Relaxed point defects in Hf5Sn4 (P63/mcm)

Each is one defect in a periodic cell, named by the atoms that it adds and removes. Nearby atoms may have rearranged, and its site needn't be the most stable one. Unless it was free, the lattice is the bulk crystal's, which may come from another functional.

One interstitial O atom (Hf10OSn8), relaxed in r2SCAN with the lattice free:
19
Lattice="0 0 -5.9137 -8.8302 -0.1262 0 -4.3036 7.627 0" pbc="T T T"
Hf -4.54 2.43 -5.874
Hf -9.012 4.866 -5.882
Sn -4.454 7.622 -5.866
Hf -6.493 -0.022 -4.388
Sn -3.316 0.137 -4.388
Hf -9.959 2.171 -4.388
Sn -7.146 2.953 -4.388
Sn -2.936 4.572 -4.388
Hf -5.725 5.47 -4.388
O -9.298 6.255 -4.388
Hf -4.54 2.43 -2.901
Hf -9.012 4.866 -2.893
Sn -4.454 7.622 -2.909
Sn -5.555 -0.072 -1.431
Hf -7.729 2.026 -1.431
Sn -1.863 2.873 -1.431
Sn -6.267 4.566 -1.431
Hf -3.264 5.441 -1.431
Hf -6.945 7.533 -1.431
